Relaxed structures: amorphous SiO2/HfO2 with an oxide layer of 75% Pa and 25% Sc

Each slab has the added oxide between SiO2 below and HfO2 above. Learned potentials melted, quenched and relaxed it. DFT then relaxed only its middle, for up to 12 steps.

A slab (Hf24O114Pa6Sc2Si24), relaxed in r2SCAN:
170
Lattice="10.5 0 0 0 10.5 0 0 0 29" pbc="T T F"
O 3.696 0.195 5.019
O 1.957 2.213 5.057
O 0.95 10.071 5.106
O 6.264 9.827 5.22
O 7.103 7.134 5.393
O 8.821 9.131 5.402
Si 2.177 0.62 5.48
O 6.562 4.452 5.487
O 9.173 5.46 5.483
O 1.336 4.87 5.573
O 0.394 7.495 5.734
O 3.919 3.954 5.832
Si 7.304 8.705 5.848
Si 5.102 0.3 5.876
Si 2.313 3.588 5.923
Si 7.601 5.665 5.93
Si 10.387 9.056 5.89
O 5.554 1.892 5.996
Si 0.138 5.901 6.084
Si 5.445 3.518 6.29
O 2.238 0.575 7.088
O 10.259 9.547 7.433
O 4.855 10.169 7.36
O 2.057 3.175 7.471
O 6.982 8.707 7.461
O 7.612 5.646 7.552
O 0.058 5.784 7.699
O 5.776 3.847 7.88
Si 1.889 1.726 8.155
Si 5.565 8.991 8.226
O 4.657 7.613 8.265
O 0.335 1.472 8.552
Si 6.919 4.729 8.684
Si 10.296 10.442 8.762
O 2.107 6.939 9.017
Si 0.812 5.928 9.148
Si 3.486 7.642 9.423
O 2.719 1.292 9.499
O 8.868 0.03 9.56
O 6.24 5.888 9.581
O 7.92 3.917 9.672
O 3.355 9.243 9.652
O 1.455 4.552 9.751
O 6.091 8.828 9.768
O 0.897 9.801 9.751
O 10.226 6.455 10.239
Si 2.344 10.354 10.184
Si 5.931 7.263 10.352
O 4.321 7.122 10.73
Si 8.534 0.43 11.125
Si 7.651 3.469 11.224
Si 1.983 4.152 11.247
O 7.759 1.865 11.259
O 3.58 4.359 11.384
O 6.188 3.995 11.59
O 7.009 7.266 11.552
O 1.544 2.681 11.658
O 2.39 10.383 11.831
O 9.922 0.533 11.906
O 7.553 9.877 11.875
O 1.146 8.047 12.016
O 8.726 4.137 12.348
O 1.19 5.156 12.283
Si 4.825 4.283 12.427
Pa 10.176 6.544 12.374
Si 7.351 8.457 12.624
Sc 0.818 1.39 12.831
Si 1.949 9.128 12.86
O 8.806 7.951 13.181
O 4.941 5.646 13.29
O 4.658 2.95 13.353
O 6.152 8.425 13.683
O 3.146 8.528 13.781
O 1.09 10.023 13.941
Si 8.797 3.658 13.988
O 9.877 2.411 14.052
O 7.285 3.305 14.415
O 0.619 6.81 14.363
Hf 4.725 7.236 14.469
O 3.686 0.828 14.82
O 7.703 0.518 14.884
Pa 5.643 1.885 14.871
O 9.236 4.948 14.907
O 3.283 6.014 15.592
Pa 9.463 0.755 15.671
Pa 2.631 9.927 15.784
O 4.792 3.646 16.046
O 5.97 6.69 16.019
O 4.546 8.791 16.029
O 0.958 0.908 16.088
Pa 0.541 6.144 16.186
Si 3.571 4.664 16.411
Sc 7.577 5.704 16.418
O 1.614 8.147 16.53
O 8.829 2.408 16.599
O 2.054 4.029 16.565
O 9.126 7.064 16.576
O 5.6 1.388 16.781
O 7.167 4.318 17.922
Pa 5.437 8.278 17.896
O 4.042 4.784 17.987
O 7.314 9.437 17.971
O 3.133 9.894 17.989
O 10.414 4.378 18.051
Hf 5.377 2.955 18.249
O 3.479 2.106 18.33
O 7.194 6.865 18.286
O 0.013 9.464 18.253
O 0.063 1.77 18.419
Hf 1.652 3.019 18.38
O 0.321 6.898 18.361
O 3.585 7.267 18.412
O 7.119 1.868 18.626
Hf 8.826 2.959 18.579
Hf 8.907 8.183 18.561
Hf 1.823 8.352 18.701
O 5.264 9.692 19.556
Hf 3.512 0.54 19.747
O 1.918 4.467 19.736
Hf 7.038 0.287 19.803
Hf 0.099 5.528 19.84
Hf 7.033 5.495 19.825
Hf 3.708 5.711 19.801
Hf 0.038 0.326 19.861
O 5.4 4.326 19.945
O 8.811 4.431 20.045
O 8.763 9.653 20.043
O 5.248 1.635 20.223
O 1.814 1.748 20.236
O 5.412 6.902 20.217
O 8.951 6.968 20.21
O 1.828 9.724 20.155
O 8.906 1.681 20.303
O 1.885 6.942 20.3
O 0.1 0.538 21.923
O 3.597 0.538 21.921
O 7.102 0.539 21.922
O 0.102 5.787 21.92
O 3.605 5.789 21.922
O 7.106 5.788 21.918
O 0.105 3.066 22.12
O 3.606 3.066 22.122
O 7.107 3.067 22.119
O 0.105 8.316 22.116
O 3.605 8.317 22.116
O 7.103 8.316 22.113
Hf 1.854 1.954 22.407
Hf 5.357 1.956 22.406
Hf 8.855 1.954 22.408
Hf 1.855 7.205 22.403
Hf 5.354 7.205 22.401
Hf 8.854 7.204 22.401
Hf 0.105 4.54 23.508
Hf 3.606 4.54 23.508
Hf 7.107 4.543 23.506
Hf 0.103 9.791 23.506
Hf 3.603 9.792 23.506
Hf 7.103 9.789 23.505
O 1.852 0.586 23.88
O 5.351 0.587 23.878
O 8.853 0.587 23.883
O 1.854 3.394 23.936
O 5.358 3.396 23.932
O 8.856 3.397 23.933
O 1.855 5.835 23.876
O 5.357 5.837 23.875
O 8.854 5.84 23.879
O 1.853 8.645 23.928
O 5.354 8.645 23.929
O 8.852 8.646 23.925

A slab (Hf24O114Pa6Sc2Si24), relaxed in r2SCAN:
170
Lattice="10.5 0 0 0 10.5 0 0 0 29" pbc="T T F"
O 8.274 3.358 5.033
O 6.327 1.685 5.115
O 5.627 4.313 5.349
O 10.084 5.055 5.442
O 4.597 10.316 5.475
O 1.891 0.118 5.574
Si 6.782 3.162 5.605
O 0.167 2.249 5.748
Si 9.652 3.538 5.889
O 1.067 7.062 5.895
O 9.02 7.674 5.915
O 9.786 10.264 5.874
Si 5.993 0.391 6.043
O 7.184 9.766 5.977
O 3.271 8.268 6.114
O 3.303 5.57 6.19
Si 3.222 9.884 6.195
Si 0.534 0.724 6.277
Si 10.114 6.482 6.253
Si 8.67 9.215 6.405
Si 4.653 4.762 6.614
Si 2.508 6.942 6.607
O 6.888 3.154 7.233
O 4.352 3.371 7.451
O 9.363 3.619 7.472
O 5.704 0.952 7.566
O 5.41 5.811 7.58
O 3.261 10.345 7.747
O 9.987 6.098 7.845
O 0.81 0.624 7.906
Si 5.638 2.513 8.039
O 8.748 9.251 8.027
O 2.224 7.022 8.199
Si 9.175 4.836 8.511
O 6.569 7.898 8.525
Si 2.168 0.381 8.796
O 7.698 5.417 8.775
Si 6.348 6.304 8.78
O 2.735 1.883 9.206
Si 7.804 8.69 9.189
O 2.209 4.685 9.325
O 5.851 2.698 9.623
Si 2.068 6.288 9.642
O 9.722 4.334 9.922
Si 2.501 3.249 10.064
O 8.528 7.534 10.056
O 1.974 9.957 10.127
O 5.627 6.1 10.205
O 7.281 9.893 10.201
O 9.315 1.653 10.293
O 0.652 6.77 10.291
Si 10.091 2.982 10.704
O 3.18 6.72 10.752
O 4.968 8.633 10.802
O 1.173 2.913 10.89
Si 9.863 7.483 10.959
O 10.11 9.148 10.995
O 3.673 3.487 11.144
Si 4.712 7.058 11.149
Si 6.013 9.744 11.315
Si 1.112 9.708 11.501
O 5.304 0.647 11.586
Sc 8.898 0.381 11.722
Pa 5.551 2.805 11.758
O 0.594 0.635 12.069
O 9.743 3.248 12.294
O 7.187 4.304 12.297
O 9.49 6.939 12.41
O 7.547 1.842 12.45
O 1.498 8.632 12.623
O 6.925 9.203 12.569
O 5.279 6.846 12.657
Si 8.229 3.268 12.924
O 5.132 3.259 13.829
O 9.366 0.529 13.864
Pa 7.008 7.417 13.868
Sc 0.295 7.541 13.895
Pa 0.615 1.836 13.981
O 2.029 3.246 14.118
O 2.144 0.461 14.322
O 8.724 3.291 14.448
O 8.895 8.426 14.459
O 1.067 5.916 14.671
O 8.031 5.999 14.843
Si 5.042 3.578 15.419
O 5.404 6.954 15.528
O 6.688 9.279 15.484
Hf 1.838 4.503 15.671
O 0.723 8.441 15.746
O 3.931 4.822 15.778
Pa 8.83 10.069 15.78
O 4.011 9.281 15.863
O 6.5 4.051 16.039
Hf 8.484 4.453 16.026
Hf 2.055 9.902 15.956
O 0.306 0.679 16.063
O 0.229 3.335 16.092
O 7.698 1.226 16.156
O 4.32 2.331 16.156
Si 5.471 9.544 16.506
Pa 4.053 6.843 16.943
O 9.535 5.756 17.362
O 1.979 5.889 17.375
O 5.585 0.343 17.509
O 2.365 0.631 17.606
O 5.52 8.398 17.727
O 9.285 8.658 17.652
O 2.275 3.31 17.793
O 8.819 3.306 17.825
O 2.224 8.469 17.799
Pa 0.403 1.966 17.933
Hf 0.364 7.323 17.884
O 9.149 0.699 18.044
Hf 7.338 1.818 18.084
Hf 3.933 2.011 18.117
O 5.696 2.98 18.244
O 4.214 5.666 18.748
O 7.351 5.681 19.121
Hf 2.167 4.708 19.306
Hf 9.115 4.783 19.303
Hf 5.651 9.62 19.446
Hf 9.064 9.684 19.422
Hf 2.315 9.783 19.39
O 4.007 0.506 19.539
O 7.24 0.468 19.537
O 0.641 0.571 19.511
Hf 5.829 4.524 19.493
O 0.459 5.902 19.474
O 0.448 3.372 19.69
O 0.375 8.502 19.738
O 7.517 3.246 19.928
O 3.787 3.343 19.86
O 3.925 8.493 19.926
O 7.435 8.524 19.899
O 2.179 4.428 21.512
O 5.68 4.432 21.514
O 9.171 4.433 21.515
O 2.178 9.677 21.508
O 5.679 9.681 21.509
O 9.17 9.681 21.509
O 2.182 1.902 21.703
O 5.683 1.904 21.709
O 9.181 1.905 21.707
O 2.181 7.151 21.705
O 5.681 7.154 21.709
O 9.18 7.154 21.707
Hf 0.432 3.017 21.995
Hf 3.932 3.017 21.994
Hf 7.431 3.022 21.998
Hf 0.432 8.265 21.991
Hf 3.933 8.266 21.992
Hf 7.431 8.271 21.995
Hf 2.182 0.43 23.09
Hf 5.682 0.431 23.094
Hf 9.18 0.432 23.093
Hf 2.181 5.681 23.095
Hf 5.682 5.682 23.099
Hf 9.18 5.683 23.098
O 0.433 1.577 23.52
O 3.931 1.577 23.521
O 7.432 1.579 23.521
O 0.43 4.387 23.466
O 3.931 4.386 23.468
O 7.429 4.388 23.476
O 0.432 6.829 23.521
O 3.931 6.829 23.522
O 7.433 6.83 23.523
O 0.429 9.636 23.46
O 3.93 9.636 23.463
O 7.429 9.637 23.471

A slab (Hf24O114Pa6Sc2Si24), relaxed in r2SCAN:
170
Lattice="10.5 0 0 0 10.5 0 0 0 30" pbc="T T F"
O 10.432 10.447 5.308
O 2.629 0.649 5.409
O 0.204 5.222 5.406
O 7.85 9.579 5.431
O 2.8 4.302 5.526
O 0.784 2.546 5.586
O 5.471 4.987 5.638
O 8.093 5.905 5.597
O 6.049 7.687 5.79
O 9.876 7.841 5.759
O 5.212 10.276 5.805
Si 1.084 0.961 5.889
Si 1.238 4.073 5.987
Si 9.383 9.387 6.001
O 4.524 2.376 6.121
Si 6.55 6.152 6.104
Si 9.622 6.257 6.106
Si 4.257 4.004 6.221
Si 6.425 9.243 6.189
Si 4.026 0.804 6.277
O 1.032 0.646 7.477
O 1.184 4.244 7.599
O 9.28 9.691 7.606
O 6.723 6.075 7.698
O 9.85 6.064 7.725
O 3.598 0.367 7.811
O 4.113 4.438 7.778
O 6.734 9.429 7.791
Si 2.177 0.593 8.599
O 7.815 1.216 8.645
Si 0.467 5.274 8.619
Si 8.024 10.09 8.555
O 5.628 2.714 8.924
O 5.213 7.714 9.06
Si 4.746 4.075 9.196
Si 6.31 6.513 9.154
O 1.415 6.623 9.155
O 1.881 9.527 9.326
O 2.061 1.773 9.645
Si 7.029 2.246 9.594
O 7.964 3.527 9.779
O 10.377 4.512 9.9
O 5.654 5.222 9.878
O 7.641 6.971 9.954
O 3.449 3.967 10.14
Si 1.795 8.009 10.059
O 8.11 9.528 10.08
Si 4.767 8.52 10.393
O 4.729 10.149 10.384
Si 2.779 2.666 10.775
Si 9.136 3.993 10.816
O 3.335 7.877 10.773
O 6.596 1.507 10.993
Si 7.627 8.247 10.964
Si 5.17 0.826 11.406
O 0.96 7.894 11.443
O 6.031 8.281 11.406
O 3.963 1.858 11.467
O 9.511 2.665 11.68
O 8.524 5.107 11.806
O 1.731 3.131 11.871
O 8.375 7.995 12.354
O 5.32 0.392 12.941
O 5.431 5.072 13.109
Sc 1.755 7.224 13.104
O 10.099 0.008 13.322
Si 1.65 3.729 13.345
Pa 7.213 5.932 13.331
O 1.291 5.26 13.387
Pa 9.226 1.734 13.574
O 7.658 0.057 13.968
O 5.964 7.692 13.993
O 3.523 6.572 14.113
Sc 9.094 8.86 14.097
O 2.748 9.111 14.117
O 0.626 2.731 14.154
O 8.368 3.665 14.184
Si 6.181 0.612 14.283
O 2.953 3.261 14.279
O 0.544 8.081 14.647
O 8.369 6.947 14.94
O 6.311 2.058 15.079
Pa 4.276 4.852 15.113
O 6.408 4.965 15.343
Pa 4.565 8.267 15.254
Si 1.612 9.13 15.295
O 5.297 10.368 15.41
O 0.875 0.009 15.745
Hf 1.56 2.017 15.917
O 9.432 1.852 15.972
O 8.92 9.3 16.123
Pa 7.954 3.754 16.233
O 3.203 1.037 16.431
O 9.739 4.936 16.49
O 4.104 6.456 16.569
O 2.588 8.708 16.605
O 1.716 3.859 16.727
O 6.256 8.089 16.669
Hf 5.228 1.437 16.877
O 4.475 3.526 16.862
Pa 8.115 7.478 17.142
Hf 9.76 0.128 17.405
Si 0.605 4.886 17.361
O 1.421 6.262 17.439
O 7.169 5.582 17.647
O 6.98 2.564 17.747
O 6.134 0.031 17.853
O 1.033 1.541 17.854
Hf 2.897 7.195 18.288
O 0.777 9.485 18.298
Hf 2.572 0.078 18.35
O 4.032 1.536 18.712
O 9.694 6.715 18.692
O 8.809 9.234 18.686
Hf 3.799 3.546 18.834
O 0.14 4.23 18.804
O 9.21 1.511 18.879
O 3.918 9.047 18.892
O 4.04 5.699 19.037
O 6.609 7.614 19.32
Hf 5.894 9.443 19.438
Hf 6.061 5.666 19.492
Hf 7.547 2.506 19.723
O 5.509 3.618 19.702
Hf 0.464 2.309 19.788
Hf 10.332 8.34 19.755
O 7.729 4.625 19.854
O 1.764 7.416 20.006
O 2.227 3.5 20.112
O 1.789 0.58 20.159
O 7.044 0.576 20.222
Hf 9.542 5.304 20.278
O 9.359 3.164 20.741
O 9.089 7.264 20.983
O 5.933 5.959 21.627
O 5.901 9.152 21.579
O 0.653 5.464 21.729
O 0.644 9.031 21.786
O 0.772 2.022 21.899
O 3.23 9.116 21.903
O 3.247 1.998 22.048
O 6.042 2.151 21.96
O 3.308 5.654 21.962
Hf 7.234 0.311 22.196
Hf 2.407 3.862 22.19
Hf 2.2 7.316 22.209
Hf 2.119 0.312 22.273
O 8.502 5.355 22.252
Hf 7.443 7.181 22.379
O 8.478 9.207 22.423
O 8.553 1.722 22.848
Hf 7.354 3.66 23.338
Hf 4.717 9.089 23.317
Hf 10.081 5.54 23.436
Hf 4.837 5.79 23.471
Hf 10.139 8.882 23.474
Hf 4.769 1.903 23.57
Hf 10.314 2.203 23.569
O 3.993 3.867 23.64
O 1.078 3.866 23.716
O 6.012 0.126 23.766
O 0.887 7.292 23.778
O 3.574 7.407 23.807
O 6.066 7.619 23.753
O 3.463 0.249 23.879
O 0.485 0.277 23.922
O 8.947 7.232 23.897
O 9.165 3.812 24.278
O 6.525 5.145 24.258
O 6.295 2.593 24.578

A slab (Hf24O114Pa6Sc2Si24), relaxed in r2SCAN:
170
Lattice="10.5 0 0 0 10.5 0 0 0 30" pbc="T T F"
O 8.019 7.15 5.416
O 6.321 9.27 5.521
O 5.318 6.712 5.667
O 4.869 4.063 5.808
O 8.17 0.663 5.871
O 5.598 1.404 6.043
Si 6.573 7.713 5.994
O 0.346 6.641 6.063
O 3.066 2.214 6.221
Si 6.651 0.181 6.308
O 2.818 5.676 6.314
Si 4.449 5.534 6.408
O 0.367 1.914 6.459
Si 4.62 2.615 6.541
Si 9.285 6.987 6.454
O 8.524 3.012 6.64
Si 9.27 1.555 6.736
O 1.88 10.378 6.786
Si 1.857 1.486 7.018
Si 1.638 6.504 7.065
O 9.398 8.479 7.106
O 8.886 5.684 7.337
O 2.342 7.92 7.385
O 6.735 7.722 7.613
Si 8.494 4.187 7.753
O 6.513 10.289 7.906
O 4.791 5.529 8.003
Si 1.972 9.331 8.019
O 9.37 0.597 8.059
O 4.869 2.918 8.142
Si 9.541 9.507 8.363
O 7.057 4.287 8.453
O 1.124 5.967 8.531
O 2.27 1.735 8.606
Si 6.81 8.898 8.723
O 9.59 3.572 8.781
Si 5.484 4.293 8.798
O 0.569 9.319 8.856
O 3.149 9.835 9.011
O 8.328 9.037 9.337
Si 2.849 0.736 9.804
O 5.764 8.975 9.953
Si 0.819 6.056 10.1
O 9.826 6.707 10.233
Si 9.804 3.664 10.361
O 5.423 4.415 10.397
O 4.316 0.811 10.526
O 0.685 4.515 10.697
O 1.717 0.617 10.975
O 9.673 2.187 10.953
O 8.617 4.515 11.031
O 7.128 6.522 10.967
O 1.915 6.85 10.987
Si 4.902 9.839 11.037
Si 8.671 6.126 11.234
O 4.567 6.588 11.339
Si 5.834 5.595 11.47
O 3.599 8.949 11.471
Si 3.265 7.406 11.776
O 5.746 10.11 12.372
O 7.93 0.888 12.514
Si 9.231 1.811 12.459
Si 1.579 0.521 12.598
O 9.229 6.424 12.727
O 0.123 1.161 13.048
O 6.088 5.095 12.971
O 2.819 1.321 13.234
O 3.271 4.593 13.331
O 3.014 7.12 13.342
O 1.475 9.588 13.327
Si 6.653 0.413 13.439
O 9.048 3.026 13.501
Pa 1.292 5.628 13.957
O 5.835 1.62 14.228
Pa 3.777 2.821 14.387
Sc 4.571 6.05 14.366
O 6.336 7.146 14.435
O 1.496 3.297 14.548
Pa 8.135 6.026 14.604
O 0.626 7.571 14.626
O 7.16 10.049 14.694
Si 1.068 9.142 14.856
O 10.059 4.923 15.01
Pa 10.186 2.539 15.309
O 10.36 10.08 15.492
O 4.603 4.365 15.59
O 2.287 5.71 15.683
O 4.346 7.376 15.916
O 8.364 7.714 15.903
O 2.277 9.275 15.94
O 4.936 9.957 16.044
O 7.541 4.841 16.088
Hf 6.213 8.329 16.117
O 8.394 2.091 16.297
Hf 6.37 0.83 16.362
O 3.57 2.055 16.355
Hf 9.284 9.199 17.035
O 6.098 2.65 17.136
O 0.378 2.847 17.19
Pa 2.651 7.261 17.195
O 7.372 9.839 17.205
Sc 3.421 0.121 17.28
O 0.346 7.887 17.404
Hf 4.457 3.801 17.635
Hf 7.76 3.661 17.696
O 6.339 7.21 17.762
O 4.111 5.784 18.036
O 5.174 0.527 18.308
O 9.693 0.192 18.453
O 1.952 0.713 18.65
O 9.095 5.278 18.579
O 3.053 8.854 18.624
O 1.613 6.03 18.696
O 6.163 4.373 18.767
Hf 0.33 1.866 18.952
O 3.116 3.434 19.042
O 8.739 8.303 19.021
Hf 10.267 6.941 19.093
O 8.761 2.735 19.239
Pa 5.773 6.387 19.578
O 5.58 8.395 20.018
Hf 5.623 10.303 20.11
O 0.587 3.38 20.235
Hf 2.222 4.76 20.188
O 0.517 8.543 20.238
Hf 2.092 9.873 20.19
Hf 9.256 9.797 20.256
Hf 9.213 4.351 20.394
O 7.498 0.307 20.669
O 0.385 0.587 20.734
O 3.854 5.851 20.744
O 3.821 0.334 20.782
O 7.586 5.742 20.754
O 0.237 5.79 20.774
O 2.164 4.548 22.413
O 5.659 4.55 22.415
O 9.168 4.552 22.415
O 2.159 9.8 22.408
O 5.669 9.801 22.409
O 9.163 9.802 22.408
O 2.168 1.828 22.596
O 5.662 1.828 22.601
O 9.165 1.828 22.601
O 2.165 7.074 22.606
O 5.664 7.076 22.603
O 9.162 7.077 22.604
Hf 0.415 0.709 22.888
Hf 3.914 0.71 22.887
Hf 7.413 0.711 22.889
Hf 0.413 5.958 22.898
Hf 3.914 5.957 22.898
Hf 7.413 5.96 22.895
Hf 2.166 3.292 23.994
Hf 5.663 3.293 23.996
Hf 9.167 3.293 23.994
Hf 2.164 8.543 23.992
Hf 5.665 8.545 23.992
Hf 9.164 8.548 23.993
O 0.417 2.143 24.415
O 3.913 2.14 24.421
O 7.413 2.146 24.417
O 0.418 4.586 24.372
O 3.909 4.584 24.372
O 7.414 4.587 24.366
O 0.412 7.396 24.421
O 3.916 7.394 24.424
O 7.412 7.397 24.421
O 0.413 9.838 24.363
O 3.911 9.834 24.355
O 7.416 9.84 24.364

A slab (Hf24O114Pa6Sc2Si24), relaxed in r2SCAN:
170
Lattice="10.5 0 0 0 10.5 0 0 0 30" pbc="T T F"
O 5.676 0.878 5.436
O 5.989 3.707 5.568
O 4.788 8.552 5.652
O 7.83 5.786 5.843
O 5.156 6.067 6.198
Si 5.959 2.256 6.318
Si 6.423 5.077 6.344
O -0.001 6.681 6.291
O 2.629 6.923 6.33
Si 5.198 10.013 6.255
Si 4.192 7.309 6.558
O 2.158 2.069 6.712
O 1.403 4.589 6.707
Si 8.938 6.659 6.698
O 8.448 8.192 6.691
O 8.978 0.225 6.926
O 7.445 2.252 6.941
O 3.774 10.405 6.924
Si 1.363 6.176 7.031
O 10.113 2.678 7.234
O 6.44 9.789 7.276
O 4.737 2.256 7.418
Si 1.163 3.161 7.394
Si 3.377 1.341 7.508
Si 8.837 1.728 7.538
Si 8.029 9.513 7.484
O 6.666 4.734 7.938
O 8.926 6.031 8.209
O 4.245 7.67 8.155
O 1.363 6.406 8.658
O 6.693 7.176 8.779
O 1.645 3.34 8.95
Si 7.486 5.762 8.892
O 2.813 1.052 9.005
O 8.643 1.626 9.146
O 8.263 9.516 9.094
Si 5.213 7.354 9.396
Si 1.747 4.913 9.549
O 0.306 0.165 9.778
O 3.35 4.967 9.755
Si 9.148 0.199 9.861
Si 1.809 0.703 10.234
O 4.956 8.779 10.231
O 7.486 4.968 10.303
O 5.212 6.385 10.626
O 1.041 4.663 10.983
O 2.706 10.074 11.004
Si 4.142 5.32 11.112
O 1.573 1.97 11.218
Si 4.284 9.753 11.306
O 5.241 0.571 11.405
O 8.755 10.426 11.407
O 6.912 2.616 11.642
Si 6.803 4.248 11.619
O 5.138 4.245 11.729
Si 1.053 3.312 11.968
O 3.106 5.996 12.129
Si 5.967 1.577 12.453
O 10.097 3.221 12.576
Si 8.026 9.911 12.741
O 6.981 8.697 12.762
O 7.498 4.929 12.875
O 4.203 9.149 12.857
O 2.118 3.556 13.229
O 7.152 0.726 13.298
O 4.869 2.079 13.527
O 0.1 6.369 13.681
O 2.505 0.491 13.844
Sc 9.102 4.357 13.801
O 9.073 9.691 13.993
Pa 2.506 6.022 14.106
O 2.032 8.254 14.076
Si 3.088 9.512 14.057
O 4.428 6.786 14.4
Hf 3.162 2.287 14.531
Pa 5.918 8.252 14.671
O 8.38 2.862 14.796
O 7.882 7.119 14.934
Pa 9.985 7.735 15.049
Hf 8.272 1.04 15.272
O 3.296 4.346 15.354
O 4.111 9.53 15.366
O 6.679 10.11 15.685
O 9.572 5.264 15.808
O 6.072 4.875 15.91
O 1.316 6.289 15.995
O 9.967 0.636 16.148
O 2.006 1.298 16.245
O 4.549 2.283 16.238
O 0.917 9.008 16.367
Si 0.906 0.122 16.609
Si 0.435 5.076 16.739
O 5.852 7.535 16.704
O 0.924 3.577 16.753
Pa 7.55 5.79 16.861
O 7.447 1.653 17.042
Hf 4.461 4.267 17.016
O 9.118 7.519 17.132
Pa 5.352 0.604 17.215
O 3.892 5.992 17.961
O 1.157 0.217 18.242
Hf 1.63 2.31 18.224
O 8.774 4.522 18.211
O 0.552 5.649 18.258
O 6.224 4.153 18.38
O 3.654 0.935 18.464
O 3.083 3.664 18.517
O 6.254 9.443 18.525
Hf 4.821 7.672 18.597
O 3.094 8.751 18.631
Hf 7.935 2.657 18.748
Pa 0.893 7.979 18.747
O 9.736 9.488 18.834
O 10.063 2.299 18.868
O 6.859 6.704 18.93
Sc 8.189 8.27 18.964
O 6.06 1.596 19.079
O 9.59 7.005 19.827
Hf 3.009 5.144 20.019
Hf 9.922 5.067 19.963
O 1.873 6.84 20.045
Hf 2.901 10.393 20.032
Hf 10.233 0.556 20.067
O 8.276 1.245 20.224
O 1.599 1.489 20.248
Hf 6.224 5.179 20.187
Hf 6.547 0.069 20.282
O 4.686 6.583 20.285
O 8.085 4.135 20.572
O 1.187 4.242 20.555
O 1.158 9.382 20.563
O 4.704 9.617 20.64
O 4.653 4.043 20.671
O 7.926 9.164 20.69
O 2.921 0.026 22.275
O 6.421 0.03 22.276
O 9.914 0.031 22.276
O 2.923 5.276 22.274
O 6.42 5.279 22.274
O 9.914 5.28 22.275
O 2.926 2.751 22.466
O 6.426 2.753 22.472
O 9.926 2.755 22.472
O 2.927 8.001 22.467
O 6.427 8.004 22.472
O 9.925 8.005 22.472
Hf 1.176 3.867 22.758
Hf 4.676 3.868 22.759
Hf 8.175 3.87 22.761
Hf 1.177 9.117 22.759
Hf 4.677 9.118 22.76
Hf 8.175 9.121 22.763
Hf 2.926 1.281 23.858
Hf 6.426 1.283 23.861
Hf 9.925 1.284 23.861
Hf 2.926 6.53 23.857
Hf 6.426 6.531 23.86
Hf 9.925 6.534 23.86
O 1.173 5.238 24.227
O 4.676 5.237 24.23
O 8.171 5.24 24.233
O 1.173 10.488 24.228
O 4.676 10.488 24.231
O 8.171 10.491 24.236
O 1.178 2.429 24.285
O 4.674 2.43 24.286
O 8.177 2.433 24.287
O 1.178 7.679 24.284
O 4.675 7.679 24.286
O 8.177 7.682 24.288
